Relaxed point defects in Ba2PdH4 (Pnma)

Each is one defect in a periodic cell, named by the atoms that it adds and removes. Nearby atoms may have rearranged, and its site needn't be the most stable one. Unless it was free, the lattice is the bulk crystal's, which may come from another functional.

One Ba vacancy (Ba31H64Pd16), relaxed in r2SCAN+rVV10:
111
Lattice="-7.9915 0 10.1206 0 0 -20.2412 15.983 -11.4763 -10.1206" pbc="T T T"
Ba 13.24 -10.042 -26.256
H 10.509 -10.042 -24.364
H 13.441 -11.441 -23.649
Ba 11.868 -10.042 -21.899
H 9.436 -8.607 -21.895
Ba 6.875 -7.17 -21.207
H 9.403 -7.187 -19.396
Pd 5.955 -4.279 -19.397
H 1.411 -1.421 -19.396
Ba 9.155 -10.042 -19.259
H 12.227 -10.042 -19.278
H 4.206 -4.31 -19.078
H 6.564 -8.564 -18.655
H 6.577 -5.762 -18.651
Ba 4.122 -7.153 -18.529
Ba 8.097 -7.153 -16.861
Ba 0.105 -1.454 -16.861
H 10.366 -8.543 -16.777
H 2.529 -5.805 -16.76
H 2.608 -2.82 -16.765
H 0.202 -4.316 -16.356
H 8.081 -10.042 -16.286
Ba 5.177 -4.321 -16.154
Pd 9.813 -10.042 -16.001
H 5.302 -7.2 -15.972
Pd 1.953 -4.301 -16.003
Pd 6.07 -7.191 -14.371
H 2.694 -4.261 -14.377
Pd -1.921 -1.416 -14.371
H 10.522 -10.042 -14.334
Ba 2.826 -7.12 -14.136
H 7.811 -7.176 -14.025
H -0.18 -1.431 -14.025
H 5.448 -5.726 -13.554
H -2.543 -2.881 -13.554
Ba 7.921 -10.042 -13.484
H 5.449 -8.643 -13.528
Ba -0.035 -4.276 -13.514
Ba 11.975 -10.042 -11.874
Ba 3.932 -4.284 -11.782
H -6.547 -0.001 -11.774
H 9.452 -11.449 -11.716
H 9.452 -8.635 -11.716
H 1.507 -5.739 -11.724
H 1.439 -2.917 -11.662
H 3.895 -7.234 -11.155
Ba 6.869 -7.074 -11.188
Ba -1.123 -1.533 -11.188
H -4.097 -1.373 -11.155
Pd 2.144 -7.203 -10.891
H -1.297 -4.293 -10.916
Pd -5.848 -1.404 -10.891
H 6.551 -10.042 -10.759
Ba 9.43 -10.042 -9.26
Pd 13.918 -10.042 -9.307
H 9.38 -7.168 -9.332
Pd 5.955 -4.328 -9.277
H 1.389 -1.439 -9.332
Pd 6.36 -10.042 -9.05
Ba 1.251 -4.342 -9.143
H 12.186 -10.042 -8.967
H 4.206 -4.297 -8.957
H 6.562 -8.413 -8.921
H -1.429 -0.194 -8.921
H 6.515 -5.873 -8.617
H -1.476 -2.734 -8.617
Ba 4.133 -7.428 -8.256
Ba -3.858 -1.179 -8.256
H 6.472 -10.042 -7.439
H 10.265 -11.472 -6.801
H 10.265 -8.612 -6.801
Ba 8.018 -7.117 -6.817
Ba 0.026 -1.49 -6.817
H -5.617 -0.064 -6.656
H 2.608 -5.787 -6.644
H 2.529 -2.802 -6.639
H 0.202 -4.291 -6.235
Ba 5.177 -4.286 -6.034
Pd 1.953 -4.307 -5.882
Pd 10.276 -10.042 -5.828
H 5.428 -7.02 -5.808
H -2.564 -1.587 -5.808
H 2.694 -4.347 -4.256
Ba 2.997 -7.289 -4.182
Pd 6.202 -7.04 -4.187
Pd -1.79 -1.567 -4.187
Ba -4.995 -1.318 -4.182
H 7.954 -7.216 -4.041
H -0.038 -1.392 -4.041
Ba 7.765 -10.042 -3.554
H 5.489 -5.617 -3.45
Ba -0.035 -4.332 -3.393
H -2.503 -2.991 -3.45
H 5.579 -8.433 -3.211
H -2.412 -0.174 -3.211
Ba 3.932 -4.324 -1.662
H 1.507 -2.868 -1.603
H 1.439 -5.691 -1.541
H 3.877 -7.175 -1.11
H -4.115 -1.432 -1.11
Ba -1.117 -1.437 -0.966
H 6.684 -10.042 -0.817
Pd 2.137 -7.17 -0.834
H -1.297 -4.314 -0.795
Pd -5.854 -1.437 -0.834
Ba 1.251 -4.265 0.977
H -1.414 -2.845 1.59
H -1.427 -0.043 1.586
Ba -3.869 -1.454 1.712
H -2.689 -1.407 4.269
Ba -5.165 -1.487 6.105
